Relaxed surfaces of MgSrZr3CN4 (R3m)

Miller indices refer to the conventional cell with roughly a = 3.3 Å, c = 41.6 Å. A slab's termination, or an adsorbate's site, needn't be the most stable one. Unless it was free, the lattice is the bulk crystal's, which may come from another functional.

A (1 0 -1 10) slab (5 C, 5 Mg, 20 N, 5 Sr and 15 Zr atoms), relaxed in r2SCAN with the first 10 atoms held:
50
Lattice="3.302 0 0 0 16.763 0 0 0 25.2668" pbc="T T F"
N 0 3.821 12.405
Zr 1.651 5.344 12.51
C 0 7.025 12.507
Zr 1.651 8.708 12.502
Sr 1.651 1.813 12.633
N 0 10.226 12.612
Mg 1.651 11.868 12.635
N 0 13.511 12.659
Zr 1.651 15.035 12.764
N 0 16.569 12.862
Sr 1.651 15.228 7.584
N 0 0.598 7.741
Zr 1.651 2.049 7.89
C 0 3.808 7.866
Zr 1.651 5.45 7.932
N 0 7.003 8.016
Mg 1.651 8.715 8.115
N 0 10.3 8.11
Zr 1.651 11.725 8.23
N 0 13.305 8.155
N 1.651 2.173 10.012
Sr 0 0.137 10.211
Zr 0 3.709 10.164
C 1.651 5.395 10.151
Zr 0 7.101 10.182
N 1.651 8.614 10.328
N 1.651 11.885 10.31
Zr 0 13.502 10.35
Mg 0 10.265 10.353
N 1.651 14.936 10.448
N 1.651 5.462 14.8
Zr 0 10.306 14.842
Zr 0 6.919 14.94
C 1.651 8.656 14.91
N 1.651 11.859 14.949
Mg 0 13.476 14.925
N 1.651 15.126 14.944
Sr 0 3.5 15.037
Zr 0 16.637 15.096
N 1.651 1.446 15.217
N 0 7.094 17.14
Zr 1.651 8.665 17.125
C 0 10.26 17.143
Zr 1.651 11.997 17.063
N 0 13.418 17.165
Mg 1.651 15.017 17.163
N 0 16.72 17.25
Zr 1.651 1.544 17.32
N 0 3.007 17.495
Sr 1.651 5.145 17.676

A (0001) slab (2 C, 2 Mg, 8 N, 2 Sr and 6 Zr atoms), relaxed in r2SCAN with the first 8 atoms held:
20
Lattice="3.302 0 0 0 5.7192 0 0 0 29.1891" pbc="T T F"
C 0 0 12.059
C 1.651 2.86 12.059
Zr 0 1.906 13.446
Zr 1.651 4.766 13.446
N 1.651 0.953 14.632
N 0 3.813 14.632
Mg 0 0 15.97
Mg 1.651 2.86 15.97
Sr 0 0.104 7.931
N 1.651 4.844 9.439
N 0 1.845 9.599
Zr 0 3.757 10.577
Zr 1.651 0.965 10.704
N 0 1.921 17.214
N 1.651 4.728 17.318
Zr 1.651 0.966 18.402
Zr 0 3.903 18.603
N 0 0.071 19.55
N 1.651 2.766 19.738
Sr 0 1.768 21.198

A (10-17) slab (4 C, 4 Mg, 16 N, 4 Sr and 12 Zr atoms), relaxed in r2SCAN with the first 15 atoms held:
40
Lattice="3.302 0 0 -1.651 15.3186 0 0 0 25.6142" pbc="T T F"
C 0 8.043 10.867
Zr 1.651 9.707 11.121
N 0 11.19 11.463
Mg 1.651 12.809 11.738
N 0 14.429 12.013
Zr 0 0.6 12.351
N 1.651 2.101 12.684
Sr 0 4.12 12.766
N 1.651 6.138 12.848
Zr 0 7.627 13.187
C 1.651 9.289 13.441
Zr 0 10.953 13.695
N 1.651 12.436 14.037
Mg 0 14.055 14.312
N 0 0.356 14.587
N 1.651 4.057 7.709
Zr 0 5.207 8.02
C 1.651 6.976 8.355
Zr 0 8.495 8.67
N 1.651 9.993 8.986
Mg 0 11.652 9.326
N 1.651 13.179 9.575
Sr 1.651 2.714 9.742
Zr 0 14.59 9.913
N 0 0.745 10.165
N 0 4.896 10.223
Zr 1.651 6.319 10.608
Zr 1.651 1.822 14.849
N 0 3.343 15.35
N 0 7.467 15.441
Sr 1.651 5.53 15.641
Zr 1.651 8.964 15.657
C 0 10.546 15.946
Zr 1.651 12.225 16.158
N 0 13.628 16.48
Mg 1.651 15.151 16.7
N 1.651 1.484 17.067
Zr 0 2.891 17.365
N 1.651 4.318 18.09
Sr 0 5.6 19.281
